Relaxed structures from a DFT study of a vacancy of Ge next to a vacancy of Si in SiGe (F-43m)

They can include metastable forms and reference structures, such as a clean host or a free molecule. Learned potentials proposed many of the starting structures, and made any amorphous part.

A periodic cell (127 Ge and 127 Si atoms, charge -3, net moment 1 μB), relaxed in HSEsol:
254
Lattice="-11.0289 11.0289 11.0289 11.0289 -11.0289 11.0289 11.0289 11.0289 -11.0289" pbc="T T T"
Si 6.899 9.644 -6.887
Si 12.405 9.646 -6.884
Ge 13.788 5.52 -5.507
Ge 11.017 8.259 -5.51
Ge 8.286 11.023 -5.498
Ge 5.515 13.79 -5.517
Si 15.167 4.139 -4.129
Si 6.891 6.875 -4.142
Si 12.407 6.9 -4.122
Si 4.144 9.643 -4.14
Si 9.676 9.65 -4.104
Si 6.896 12.411 -4.136
Si 4.134 15.168 -4.134
Ge 13.785 2.755 -2.752
Ge 5.496 5.483 -2.789
Ge 11.019 5.51 -2.761
Ge 8.269 8.262 -2.76
Ge 5.519 11.027 -2.757
Ge 2.759 13.786 -2.752
Si 15.165 1.375 -1.376
Si 1.385 4.129 -1.384
Si 6.89 4.124 -1.404
Si 12.405 4.139 -1.375
Si 17.925 4.127 -1.385
Si 4.14 6.877 -1.391
Si 9.655 6.897 -1.374
Si 1.387 9.647 -1.385
Si 6.9 9.649 -1.375
Si 4.139 12.407 -1.376
Si 1.375 15.167 -1.375
Ge 5.512 2.748 -0.015
Ge 0.004 2.756 0
Ge 11.02 2.751 -0.009
Ge 16.543 2.757 0.004
Ge 2.758 5.509 0
Ge 8.266 5.505 -0.012
Ge 13.779 5.523 0.007
Ge 0.016 8.263 -0.008
Ge 5.514 8.264 -0.005
Ge 11.035 8.277 0.009
Ge 2.757 11.029 0.004
Ge 8.285 11.032 0.002
Ge -0.009 13.792 0.007
Ge 5.522 13.806 -0.018
Ge 2.763 16.552 -0.009
Si 1.384 1.373 1.374
Si 6.891 1.376 1.372
Si 12.402 1.375 1.374
Si 17.927 1.377 1.381
Si -1.376 4.132 1.38
Si 4.14 4.13 1.374
Si 9.647 4.134 1.377
Si 15.164 4.142 1.382
Si 1.382 6.889 1.38
Si 6.898 6.891 1.378
Si 12.409 6.908 1.393
Si 4.137 9.645 1.381
Si 9.674 9.669 1.396
Si 1.372 12.407 1.382
Si 6.9 12.418 1.371
Si -1.394 15.162 1.393
Si 4.138 15.17 1.374
Si 1.379 17.925 1.377
Si -1.377 20.673 1.378
Ge 2.76 -2.754 2.758
Ge 8.271 -2.758 2.761
Ge 0.002 -0.002 2.759
Ge 5.505 0.008 2.758
Ge 11.027 -0.006 2.758
Ge 16.542 -0.006 2.755
Ge -2.757 2.759 2.767
Ge 2.737 2.777 2.759
Ge 8.268 2.754 2.758
Ge 13.782 2.756 2.755
Ge 5.515 5.512 2.759
Ge 11.028 5.517 2.757
Ge -0.056 5.57 2.762
Ge 2.755 8.271 2.767
Ge 8.282 8.275 2.754
Ge -0.021 11.038 2.756
Ge 5.52 11.029 2.755
Ge 2.758 13.79 2.755
Ge -0.003 16.544 2.757
Si 4.14 -4.132 4.14
Si 6.888 -1.374 4.139
Si 12.408 -1.388 4.135
Si -1.372 1.379 4.146
Si 4.122 1.392 4.141
Si 9.646 1.374 4.14
Si 15.163 1.377 4.135
Si 6.897 4.138 4.145
Si 12.402 4.135 4.14
Si 1.346 4.168 4.137
Si 4.134 6.886 4.146
Si 9.673 6.916 4.144
Si -1.479 6.993 4.101
Si 6.899 9.643 4.142
Si 1.364 9.658 4.129
Si -1.395 12.42 4.149
Si 4.137 12.408 4.135
Si 1.379 15.169 4.14
Si -1.402 17.899 4.144
Ge -2.952 11.02 5.307
Ge 8.276 -5.513 5.519
Ge 5.513 -2.752 5.526
Ge 11.026 -2.763 5.519
Ge 16.541 -2.772 5.506
Ge 2.754 0.002 5.528
Ge 8.266 0.001 5.526
Ge 13.785 -0.005 5.516
Ge 0.001 2.765 5.531
Ge 5.512 2.759 5.528
Ge 11.022 2.755 5.522
Ge 2.748 5.512 5.531
Ge 8.283 5.525 5.519
Ge 13.788 5.511 5.516
Ge -2.784 5.559 5.499
Ge -0.045 8.298 5.499
Ge 5.519 8.256 5.531
Ge 11.081 8.319 5.493
Ge 2.753 11.027 5.512
Ge 8.286 11.031 5.506
Ge 0.003 13.784 5.516
Ge 5.518 13.787 5.516
Ge -2.806 16.49 5.493
Si -4.189 7.011 6.778
Si -1.497 9.703 6.778
Si -4.189 12.421 6.811
Si 12.417 -4.15 6.881
Si 6.897 -4.134 6.902
Si 4.139 -1.373 6.914
Si 9.648 -1.383 6.902
Si 1.39 1.384 6.924
Si 6.886 1.375 6.915
Si 12.404 1.375 6.9
Si 4.13 4.124 6.924
Si 9.642 4.135 6.907
Si -1.394 4.165 6.878
Si 1.349 6.908 6.878
Si 6.892 6.866 6.925
Si 12.414 6.906 6.886
Si 4.132 9.646 6.893
Si 9.668 9.652 6.887
Si 1.375 12.408 6.895
Si 6.899 12.399 6.889
Si -1.392 15.158 6.887
Ge -5.509 5.575 8.212
Ge -2.78 8.293 8.222
Ge -5.509 11.023 8.233
Ge -0.061 11.023 8.212
Ge -2.783 13.757 8.229
Ge 5.512 -5.506 8.286
Ge 11.033 -5.519 8.267
Ge 8.266 -2.752 8.292
Ge 13.789 -2.765 8.264
Ge 2.753 -2.745 8.298
Ge 0.044 -0.007 8.327
Ge 5.518 -0.004 8.309
Ge 11.02 0.002 8.285
Ge 2.784 2.73 8.331
Ge -2.752 2.768 8.265
Ge 8.259 2.761 8.298
Ge 0.001 5.513 8.272
Ge 5.521 5.469 8.328
Ge 11.033 5.523 8.268
Ge 2.746 8.265 8.266
Ge 8.281 8.274 8.269
Ge 5.515 11.024 8.272
Si 9.658 -4.144 9.647
Si -4.138 4.173 9.614
Si -6.894 6.908 9.63
Si -1.395 6.909 9.618
Si -4.145 9.659 9.631
Si 1.341 9.652 9.614
Si -6.889 12.402 9.618
Si -1.394 12.408 9.63
Si 4.137 -4.118 9.671
Si 6.896 -1.382 9.693
Si 4.167 1.347 9.746
Si -1.364 1.392 9.657
Si 9.632 1.377 9.671
Si 1.382 4.132 9.663
Si 4.122 6.878 9.657
Si 9.646 6.888 9.655
Si 6.894 9.642 9.654
Si 1.459 -1.355 9.755
Si 6.868 4.055 9.755
Ge 8.279 -5.531 11.021
Ge -2.746 5.515 11.017
Ge 8.265 5.508 11.038
Ge -5.508 8.272 11.02
Ge -0.002 8.26 11.017
Ge 5.511 8.258 11.031
Ge 11.038 8.276 11.017
Ge -8.264 11.031 11.014
Ge -2.758 11.022 11.02
Ge 2.737 11.021 11.011
Ge 8.279 11.029 11.024
Ge 5.491 -2.738 11.08
Ge 8.252 0.022 11.08
Ge 0.044 2.725 11.053
Ge 2.789 5.469 11.053
Ge 2.893 -0.04 11.226
Ge 5.553 2.62 11.226
Si 6.899 -4.148 12.376
Si 9.662 -1.385 12.376
Si -1.355 4.131 12.397
Si -4.131 6.892 12.402
Si 1.383 6.869 12.397
Si 6.874 6.868 12.425
Si -1.378 9.645 12.402
Si 4.124 9.642 12.4
Si -6.891 9.651 12.401
Si 1.474 1.43 12.487
Si 4.084 4.039 12.488
Si 4.398 -1.356 12.728
Si 6.87 1.116 12.728
Ge 8.138 -2.624 13.728
Ge 5.505 -5.494 13.785
Ge 2.765 -2.744 13.791
Ge 0.051 0.014 13.789
Ge 8.258 2.749 13.792
Ge -2.741 2.758 13.784
Ge -5.509 5.515 13.787
Ge 0.024 5.49 13.799
Ge 5.5 5.462 13.79
Ge 2.756 8.254 13.784
Ge 8.267 8.26 13.783
Ge 2.969 2.544 14.021
Si 6.491 -0.976 14.53
Si 1.445 4.069 15.105
Si 6.885 -6.879 15.158
Si 4.122 -4.12 15.178
Si 1.483 -1.289 15.198
Si -1.351 1.38 15.162
Si 6.802 4.029 15.199
Si -4.127 4.134 15.164
Si -1.37 6.884 15.158
Si 4.134 6.864 15.162
Ge 5.524 -2.563 16.336
Ge 2.982 0.228 16.401
Ge 5.285 2.53 16.4
Ge 0.031 2.769 16.532
Ge 2.745 5.482 16.532
Si 4.123 -1.326 17.839
Si 1.437 1.361 17.86
Si -1.365 4.126 17.91
Si 4.153 4.076 17.859
Ge 2.785 -2.731 19.258
Ge 0.031 0.018 19.269
Ge -2.751 2.754 19.293
Ge 2.752 2.762 19.281
Si 1.39 -1.376 20.654
Si -1.364 1.374 20.667
